Relaxed surfaces of RbK2Sc9Te12 (P-31m)

Miller indices refer to the conventional cell with roughly a = 7.3 Å, c = 15.0 Å. A slab's termination, or an adsorbate's site, needn't be the most stable one. Unless it was free, the lattice is the bulk crystal's, which may come from another functional.

A (0001) slab with RbSc9Te12 beyond the crystal's formula (6 K, 4 Rb, 36 Sc and 48 Te atoms), relaxed in r2SCAN+rVV10:
94
Lattice="7.3261 0 0 0 12.6891 0 0 0 45.9475" pbc="T T F"
Rb 1.222 10.574 8.149
K 4.88 4.229 8.354
Te 2.465 0.039 10.494
Te 6.129 2.072 10.489
Te 2.392 4.23 10.492
Te 6.129 6.388 10.489
Te 2.465 8.42 10.494
Te 6.059 10.574 10.493
Sc 3.673 2.132 12.04
Sc 7.302 4.23 12.04
Sc 3.673 6.327 12.04
Sc 0.011 8.479 12.04
Sc 3.641 10.574 12.04
Sc 0.011 12.669 12.039
Te 4.884 0 13.795
Te 1.22 2.115 13.794
Te 4.883 4.23 13.804
Te 1.22 6.344 13.794
Te 4.884 8.459 13.795
Te 1.221 10.574 13.805
Sc 7.325 0.003 15.469
Sc 3.661 2.112 15.468
Sc 0.002 4.23 15.468
Sc 3.661 6.347 15.468
Sc 7.325 8.457 15.468
Sc 3.666 10.574 15.469
Te 2.437 -0.001 17.131
Te 6.106 2.113 17.131
Te 2.445 4.233 17.13
Te 6.1 6.343 17.131
Te 2.443 8.457 17.131
Te 6.108 10.577 17.131
Sc 0 0.001 18.846
Sc 3.662 2.114 18.835
Sc 0.001 4.23 18.835
Sc 3.662 6.346 18.846
Sc 0 8.458 18.835
Sc 3.665 10.574 18.834
Te 4.865 0 20.439
Te 1.23 2.131 20.439
Te 4.893 4.213 20.437
Te 1.202 6.344 20.439
Te 4.893 8.476 20.439
Te 1.23 10.558 20.437
Rb 0 0 22.974
K 3.663 2.115 22.974
K -0.001 4.229 22.974
Rb 3.663 6.345 22.974
K 0.001 8.46 22.974
K 3.663 10.574 22.974
Te 2.461 0 25.509
Te 6.096 2.131 25.51
Te 2.433 4.213 25.509
Te 6.124 6.345 25.509
Te 2.433 8.476 25.51
Te 6.096 10.558 25.509
Sc 0 -0.001 27.101
Sc 3.661 2.115 27.113
Sc 0 4.231 27.113
Sc 3.664 6.344 27.101
Sc 7.325 8.459 27.113
Sc 3.664 10.575 27.113
Te 4.889 0.001 28.817
Te 1.218 2.112 28.817
Te 4.883 4.232 28.817
Te 1.226 6.346 28.817
Te 4.881 8.456 28.817
Te 1.22 10.576 28.817
Sc 3.66 2.115 30.479
Sc 0.001 4.233 30.479
Sc 3.665 6.342 30.479
Sc 7.324 8.46 30.48
Sc 3.665 10.577 30.479
Sc 0.001 12.686 30.479
Te 6.105 2.115 32.143
Te 2.443 8.46 32.144
Te 2.442 0 32.152
Te 2.442 4.23 32.152
Te 6.106 6.345 32.153
Te 6.106 10.574 32.153
Sc 7.315 0.02 33.908
Sc 3.685 2.115 33.907
Sc 7.315 4.21 33.907
Sc 3.653 6.362 33.908
Sc 0.024 8.459 33.907
Sc 3.653 10.557 33.907
Te 1.268 2.115 35.454
Te 4.861 4.269 35.453
Te 1.197 6.301 35.459
Te 4.934 8.46 35.456
Te 1.197 10.618 35.458
Te 4.861 12.65 35.453
K 2.446 8.46 37.593
Rb 6.104 2.115 37.799

A (0001) slab with Rb2Sc9Te12 beyond the crystal's formula (2 K, 3 Rb, 18 Sc and 24 Te atoms), relaxed in r2SCAN+rVV10:
47
Lattice="7.3261 0 0 -3.663 6.3446 0 0 0 45.9475" pbc="T T F"
Rb 0 0 8.061
Te 2.468 0 10.48
Te -1.234 2.137 10.48
Te 2.429 4.207 10.48
Sc 0 0 12.047
Sc 3.663 2.115 12.025
Sc 0 4.23 12.025
Te 4.882 0 13.791
Te 1.222 2.116 13.791
Te -2.441 4.228 13.791
Sc 0 0 15.46
Sc 3.663 2.115 15.464
Sc 0 4.23 15.464
Te 2.438 0 17.126
Te -1.219 2.111 17.126
Te 2.444 4.233 17.126
Sc 0 0 18.843
Sc 3.663 2.115 18.831
Sc 0 4.23 18.831
Te 4.865 0 20.436
Te 1.23 2.131 20.436
Te -2.433 4.214 20.436
Rb 0 0 22.974
K 3.663 2.115 22.974
K 0 4.23 22.974
Te 2.461 0 25.512
Te -1.23 2.131 25.512
Te 2.433 4.214 25.512
Sc 0 0 27.104
Sc 3.663 2.115 27.116
Sc 0 4.23 27.116
Te 4.888 0 28.821
Te 1.219 2.111 28.821
Te -2.444 4.233 28.821
Sc 0 0 30.487
Sc 3.663 2.115 30.484
Sc 0 4.23 30.484
Te 2.444 0 32.157
Te -1.222 2.116 32.157
Te 2.441 4.228 32.157
Sc 0 0 33.901
Sc 3.663 2.115 33.922
Sc 0 4.23 33.922
Te 4.858 0 35.468
Te 1.234 2.137 35.468
Te -2.429 4.207 35.468
Rb 0 0 37.886

A (0001) slab with K2Sc9Te12 beyond the crystal's formula (4 K, 1 Rb, 18 Sc and 24 Te atoms), relaxed in r2SCAN+rVV10:
47
Lattice="7.3261 0 0 -3.663 6.3446 0 0 0 45.9475" pbc="T T F"
K 3.663 2.115 8.261
Te -1.196 2.115 10.486
Te 2.429 4.252 10.486
Te -1.234 6.323 10.486
Sc 0 0 12.03
Sc 0 4.23 12.031
Sc 3.663 2.115 12.063
Te 1.218 2.115 13.797
Te -2.44 4.232 13.797
Te 1.223 6.342 13.797
Sc 0 0 15.469
Sc 3.663 2.115 15.464
Sc 0 4.23 15.469
Te 2.439 0 17.13
Te -1.219 2.112 17.13
Te 2.444 4.233 17.13
Sc 0 0 18.845
Sc 3.663 2.115 18.834
Sc 0 4.23 18.834
Te 4.866 0 20.438
Te 1.23 2.131 20.438
Te -2.433 4.214 20.438
Rb 0 0 22.974
K 3.663 2.115 22.974
K 0 4.23 22.973
Te 2.46 0 25.51
Te -1.23 2.131 25.51
Te 2.433 4.214 25.51
Sc 0 0 27.102
Sc 3.663 2.115 27.113
Sc 0 4.23 27.113
Te 4.888 0 28.817
Te 1.219 2.112 28.817
Te -2.444 4.233 28.817
Sc 0 0 30.479
Sc 3.663 2.115 30.479
Sc 0 4.23 30.483
Te 2.441 0.003 32.15
Te 6.103 2.112 32.15
Te 2.445 4.23 32.15
Sc 0 0 33.917
Sc 3.663 2.115 33.916
Sc 0 4.23 33.885
Te 4.897 0.022 35.461
Te 1.234 2.093 35.461
Te 4.859 4.23 35.461
K 0 4.23 37.686

A (0001) slab with Rb2Sc18Te24 beyond the crystal's formula (4 K, 4 Rb, 36 Sc and 48 Te atoms), relaxed in r2SCAN+rVV10:
92
Lattice="7.3261 0 0 0 12.6891 0 0 0 45.9475" pbc="T T F"
Rb 7.317 0 7.975
Te 2.455 0 10.489
Te 6.096 2.125 10.498
Te 2.444 4.227 10.458
Te 6.111 6.345 10.462
Te 2.444 8.462 10.458
Te 6.096 10.564 10.498
Sc 3.669 6.345 11.939
Sc 7.322 0 12.042
Sc 3.644 2.144 11.991
Sc 0.018 4.259 11.962
Sc 0.018 8.431 11.962
Sc 3.644 10.545 11.991
Te 4.87 0 13.791
Te 1.218 2.124 13.795
Te 4.891 4.236 13.784
Te 1.233 6.345 13.789
Te 4.891 8.453 13.784
Te 1.218 10.565 13.795
Sc 7.32 0 15.468
Sc 3.663 2.124 15.47
Sc 0.001 4.238 15.473
Sc 3.671 6.345 15.473
Sc 0.001 8.451 15.473
Sc 3.663 10.565 15.47
Te 2.438 0 17.127
Te 6.108 2.115 17.13
Te 2.445 4.236 17.132
Te 6.103 6.345 17.136
Te 2.445 8.453 17.132
Te 6.108 10.574 17.13
Sc 7.325 0 18.841
Sc 3.663 2.116 18.83
Sc 0.003 4.231 18.835
Sc 3.667 6.345 18.848
Sc 0.003 8.458 18.835
Sc 3.663 10.573 18.83
Te 4.866 0 20.435
Te 1.231 2.129 20.435
Te 4.894 4.211 20.439
Te 1.204 6.345 20.44
Te 4.894 8.478 20.439
Te 1.231 10.56 20.435
Rb 0 0 22.974
K 3.663 2.113 22.974
K 0 4.228 22.974
Rb 3.663 6.345 22.974
K 0 8.461 22.974
K 3.663 10.576 22.974
Te 2.461 0 25.513
Te 6.095 2.129 25.512
Te 2.432 4.211 25.509
Te 6.122 6.345 25.508
Te 2.432 8.478 25.509
Te 6.095 10.56 25.512
Sc 0.002 0 27.106
Sc 3.663 2.116 27.117
Sc 7.324 4.231 27.113
Sc 3.66 6.345 27.1
Sc 7.324 8.458 27.113
Sc 3.663 10.573 27.117
Te 4.888 0 28.821
Te 1.218 2.115 28.817
Te 4.881 4.236 28.815
Te 1.224 6.345 28.812
Te 4.881 8.453 28.815
Te 1.218 10.574 28.817
Sc 0.006 0 30.48
Sc 3.663 2.124 30.477
Sc 7.325 4.238 30.474
Sc 3.655 6.345 30.475
Sc 7.325 8.451 30.474
Sc 3.663 10.565 30.477
Te 2.456 0 32.157
Te 6.108 2.124 32.152
Te 2.435 4.236 32.163
Te 6.093 6.345 32.158
Te 2.435 8.453 32.163
Te 6.108 10.565 32.152
Sc 0.004 0 33.906
Sc 3.682 2.144 33.957
Sc 7.308 4.259 33.985
Sc 3.657 6.345 34.009
Sc 7.308 8.431 33.985
Sc 3.682 10.545 33.957
Te 1.23 2.125 35.45
Te 1.23 10.564 35.45
Te 4.871 0 35.458
Te 4.882 4.227 35.489
Te 1.215 6.345 35.486
Te 4.882 8.462 35.489
Rb 0.009 0 37.973

A (0001) slab with K2Sc18Te24 beyond the crystal's formula (6 K, 2 Rb, 36 Sc and 48 Te atoms), relaxed in r2SCAN+rVV10:
92
Lattice="7.3261 0 0 0 12.6891 0 0 0 45.9475" pbc="T T F"
K 7.319 8.463 8.154
Te 6.11 2.114 10.465
Te 2.443 4.232 10.461
Te 6.096 6.336 10.497
Te 2.451 8.459 10.491
Te 6.095 10.581 10.498
Te 2.442 12.686 10.461
Sc 3.668 2.114 11.94
Sc 0.017 0.028 11.962
Sc 0.017 4.2 11.962
Sc 3.643 6.315 11.99
Sc 3.642 10.603 11.991
Sc 7.321 8.458 12.052
Te 4.89 0.005 13.785
Te 1.233 2.115 13.79
Te 4.89 4.223 13.785
Te 1.217 6.334 13.797
Te 4.866 8.459 13.793
Te 1.217 10.583 13.797
Sc 0 0.009 15.474
Sc 3.671 2.114 15.474
Sc 0 4.22 15.474
Sc 3.662 6.334 15.471
Sc 7.318 8.459 15.469
Sc 3.662 10.583 15.471
Te 2.439 0.003 17.134
Te 6.107 2.111 17.137
Te 2.445 4.229 17.134
Te 6.101 6.34 17.132
Te 2.443 8.456 17.128
Te 6.106 10.58 17.132
Sc 0.002 0.001 18.847
Sc 3.666 2.114 18.836
Sc 0.003 4.227 18.836
Sc 3.663 6.342 18.843
Sc 7.324 8.459 18.83
Sc 3.662 10.575 18.832
Te 1.232 2.13 20.441
Te 4.895 4.215 20.44
Te 1.202 6.346 20.436
Te 4.893 8.475 20.435
Te 1.23 10.555 20.436
Te 4.866 12.687 20.44
Rb 0 0 22.974
K 3.665 2.116 22.974
K 0.002 4.231 22.972
Rb 3.663 6.345 22.974
K 7.324 8.459 22.975
K 3.661 10.573 22.973
Te 2.46 0.003 25.508
Te 6.097 2.134 25.511
Te 2.433 4.214 25.512
Te 6.124 6.343 25.511
Te 2.432 8.474 25.508
Te 6.094 10.559 25.506
Sc 7.324 -0.001 27.1
Sc 3.664 2.114 27.116
Sc 0.002 4.23 27.118
Sc 3.664 6.347 27.104
Sc 7.323 8.462 27.112
Sc 3.66 10.575 27.111
Te 1.22 2.109 28.816
Te 4.883 4.234 28.819
Te 1.225 6.349 28.816
Te 4.882 8.46 28.814
Te 1.219 10.578 28.81
Te 4.887 12.686 28.814
Sc 3.664 2.106 30.476
Sc 0.008 4.23 30.479
Sc 3.664 6.355 30.476
Sc 0 8.469 30.473
Sc 3.655 10.575 30.474
Sc 0 12.68 30.473
Te 6.109 2.106 32.15
Te 6.11 6.355 32.15
Te 2.46 4.23 32.155
Te 2.436 8.466 32.162
Te 6.093 10.575 32.158
Te 2.436 12.684 32.162
Sc 0.005 4.231 33.895
Sc 3.684 2.086 33.957
Sc 3.683 6.374 33.958
Sc 7.309 8.489 33.985
Sc 3.658 10.575 34.007
Sc 7.309 12.661 33.986
Te 1.231 2.108 35.449
Te 4.884 0.004 35.486
Te 4.875 4.23 35.457
Te 1.23 6.353 35.45
Te 4.883 8.457 35.486
Te 1.217 10.575 35.483
K 0.007 4.227 37.794

A (0001) slab with Rb3Sc9Te12 beyond the crystal's formula (6 K, 6 Rb, 36 Sc and 48 Te atoms), relaxed in r2SCAN+rVV10:
96
Lattice="7.3261 0 0 0 12.6891 0 0 0 45.9475" pbc="T T F"
Rb 0.066 12.344 7.94
Rb 3.685 6.612 7.99
K 3.671 2.132 8.152
Te 6.138 2.096 10.446
Te 2.448 4.257 10.461
Te 6.127 6.338 10.471
Te 2.409 8.506 10.517
Te 6.067 10.532 10.512
Te 2.457 12.684 10.494
Sc 7.324 4.229 12.018
Sc 7.308 8.444 12.046
Sc 3.684 2.128 12.063
Sc 3.679 6.369 12.054
Sc 3.659 10.573 12.064
Sc 7.314 12.668 12.062
Te 4.88 0.007 13.802
Te 1.221 2.118 13.779
Te 4.892 4.233 13.787
Te 1.224 6.334 13.79
Te 4.884 8.46 13.812
Te 1.217 10.573 13.806
Sc 0 0.004 15.462
Sc 3.659 2.123 15.456
Sc 0.003 4.228 15.459
Sc 3.663 6.342 15.465
Sc 0.005 8.451 15.471
Sc 3.661 10.576 15.473
Te 2.438 0.006 17.127
Te 6.105 2.115 17.126
Te 2.443 4.232 17.129
Te 6.102 6.339 17.129
Te 2.446 8.453 17.131
Te 6.109 10.579 17.128
Sc 0 0 18.847
Sc 3.662 2.116 18.838
Sc 0 4.231 18.837
Sc 3.665 6.345 18.848
Sc 0.002 8.458 18.834
Sc 3.664 10.574 18.834
Te 4.865 0.001 20.437
Te 1.23 2.131 20.439
Te 4.893 4.213 20.44
Te 1.203 6.344 20.44
Te 4.894 8.476 20.438
Te 1.231 10.559 20.437
Rb 0 0 22.974
K 3.662 2.115 22.976
K -0.001 4.229 22.976
Rb 3.663 6.345 22.974
K 0.001 8.46 22.972
K 3.664 10.574 22.972
Te 6.095 2.13 25.51
Te 2.432 4.213 25.509
Te 6.123 6.345 25.508
Te 2.433 8.476 25.508
Te 6.096 10.558 25.509
Te 2.461 12.688 25.51
Sc 0 0 27.101
Sc 3.662 2.115 27.113
Sc 7.324 4.231 27.114
Sc 3.662 6.344 27.099
Sc 0 8.458 27.111
Sc 3.664 10.573 27.11
Te 1.217 2.11 28.82
Te 4.88 4.236 28.817
Te 1.224 6.35 28.819
Te 4.883 8.457 28.819
Te 1.221 10.574 28.822
Te 4.888 12.683 28.82
Sc 3.665 2.113 30.475
Sc 7.321 4.238 30.476
Sc 3.663 6.348 30.483
Sc 7.323 8.461 30.488
Sc 3.667 10.566 30.491
Sc 0 12.685 30.485
Te 6.109 2.116 32.141
Te 2.442 4.23 32.135
Te 2.446 12.682 32.146
Te 6.102 6.355 32.157
Te 2.434 8.456 32.16
Te 6.105 10.571 32.168
Sc 0.013 0.022 33.885
Sc 3.667 2.116 33.883
Sc 0.018 4.245 33.901
Sc 3.647 6.32 33.894
Sc 0.002 8.46 33.929
Sc 3.642 10.561 33.884
Te 1.259 2.157 35.435
Te 4.917 4.184 35.43
Te 4.869 0.005 35.454
Te 1.199 6.351 35.477
Te 4.878 8.433 35.487
Te 1.188 10.593 35.501
K 3.655 10.557 37.796
Rb 7.26 0.345 38.007
Rb 3.641 6.077 37.957

A (0001) slab (4 K, 2 Rb, 18 Sc and 24 Te atoms), relaxed in r2SCAN+rVV10:
48
Lattice="7.3261 0 0 0 12.6891 0 0 0 30.9237" pbc="T T F"
Rb 7.32 0.018 7.952
K 7.3 4.502 8.196
K 3.602 10.249 8.164
Te 4.849 12.667 10.449
Te 1.214 2.147 10.458
Te 4.863 4.223 10.471
Te 1.256 6.394 10.522
Te 4.925 8.413 10.52
Te 1.206 10.567 10.498
Sc 3.664 2.113 12.018
Sc 3.682 6.326 12.049
Sc 7.307 0.017 12.057
Sc 7.312 4.254 12.065
Sc 0.005 8.459 12.072
Sc 3.676 10.552 12.077
Te 2.442 0.009 13.774
Te 6.097 2.122 13.783
Te 2.44 4.22 13.79
Te 6.103 6.342 13.816
Te 2.446 8.449 13.809
Te 6.113 10.582 13.801
Sc 0.008 0.018 15.445
Sc 3.662 10.577 15.449
Sc 3.661 2.117 15.457
Sc 0.002 4.228 15.467
Sc 3.655 6.326 15.479
Sc 0.001 8.457 15.475
Te 4.886 0.002 17.108
Te 1.223 2.124 17.134
Te 4.892 4.223 17.141
Te 1.221 6.336 17.15
Te 4.876 8.452 17.123
Te 1.217 10.585 17.115
Sc 7.313 8.482 18.846
Sc 7.307 0.019 18.875
Sc 3.677 2.091 18.859
Sc 7.325 4.232 18.906
Sc 3.682 6.328 18.866
Sc 3.658 10.574 18.852
Te 2.457 8.466 20.426
Te 6.064 10.62 20.404
Te 2.407 12.639 20.401
Te 6.126 2.122 20.453
Te 2.449 4.197 20.466
Te 6.14 6.366 20.475
K 3.689 1.843 22.727
K 0.061 8.785 22.76
Rb 3.669 6.326 22.972

A (0001) slab with K6Sc18Te24 beyond the crystal's formula (10 K, 2 Rb, 36 Sc and 48 Te atoms), relaxed in r2SCAN+rVV10:
96
Lattice="7.3261 0 0 0 12.6891 0 0 0 45.9475" pbc="T T F"
K 3.703 1.849 8.152
K 0 4.246 8.151
K 0.014 8.701 8.191
Te 2.471 4.217 10.448
Te 6.117 2.111 10.492
Te 6.109 6.375 10.46
Te 2.461 8.457 10.47
Te 6.071 10.623 10.516
Te 2.405 12.652 10.507
Sc 3.659 6.349 12.02
Sc 3.643 10.563 12.045
Sc 7.323 0.001 12.062
Sc 3.648 2.097 12.072
Sc 0.018 4.246 12.065
Sc 0.014 8.486 12.064
Te 4.88 0 13.806
Te 1.214 2.124 13.802
Te 4.882 4.237 13.78
Te 1.227 6.349 13.788
Te 4.884 8.453 13.791
Te 1.221 10.579 13.813
Sc 7.323 0.004 15.473
Sc 3.662 2.121 15.461
Sc 7.32 4.24 15.457
Sc 3.664 6.346 15.46
Sc 7.325 8.46 15.464
Sc 3.667 10.57 15.472
Te 2.439 0.004 17.128
Te 6.105 2.12 17.128
Te 2.441 4.238 17.125
Te 6.099 6.346 17.129
Te 2.443 8.454 17.129
Te 6.108 10.577 17.131
Sc 0 0.002 18.846
Sc 3.661 2.117 18.836
Sc 7.324 4.233 18.838
Sc 3.662 6.347 18.849
Sc 0.001 8.462 18.837
Sc 3.664 10.576 18.835
Te 4.865 0.003 20.438
Te 1.229 2.134 20.438
Te 4.892 4.215 20.439
Te 1.201 6.346 20.44
Te 4.893 8.477 20.44
Te 1.231 10.56 20.438
Rb 0 0 22.974
K 3.662 2.114 22.975
K 7.325 4.229 22.975
Rb 3.663 6.345 22.974
K 0.001 8.461 22.973
K 3.664 10.575 22.972
Te 6.095 2.129 25.509
Te 2.433 4.212 25.507
Te 6.125 6.343 25.508
Te 2.434 8.474 25.509
Te 6.097 10.555 25.51
Te 2.461 12.686 25.51
Sc 3.662 2.114 27.113
Sc -0.001 4.227 27.11
Sc 3.664 6.342 27.099
Sc 0.002 8.456 27.109
Sc 3.665 10.572 27.112
Sc 0 12.687 27.101
Te 1.218 2.112 28.816
Te 4.883 4.235 28.818
Te 1.227 6.343 28.819
Te 4.885 8.451 28.822
Te 1.221 10.569 28.82
Te 4.887 12.686 28.82
Sc 3.659 2.12 30.476
Sc 0.001 4.229 30.483
Sc 3.662 6.343 30.488
Sc 0.006 8.449 30.491
Sc 3.664 10.568 30.486
Sc 0.003 12.685 30.474
Te 2.446 0 32.142
Te 6.105 2.11 32.135
Te 6.112 10.565 32.145
Te 2.442 4.236 32.157
Te 6.099 6.34 32.159
Te 2.444 8.452 32.168
Sc 0.003 -0.001 33.885
Sc 3.683 2.126 33.902
Sc 7.312 4.203 33.883
Sc 3.667 6.34 33.928
Sc 7.309 8.443 33.883
Sc 3.678 10.593 33.875
Te 4.921 0.037 35.44
Te 1.255 2.067 35.431
Te 4.865 4.232 35.478
Te 1.217 6.314 35.488
Te 4.855 8.472 35.5
Te 1.21 10.578 35.455
K 7.312 3.988 37.756
K 0 8.444 37.797
K 3.623 10.84 37.796
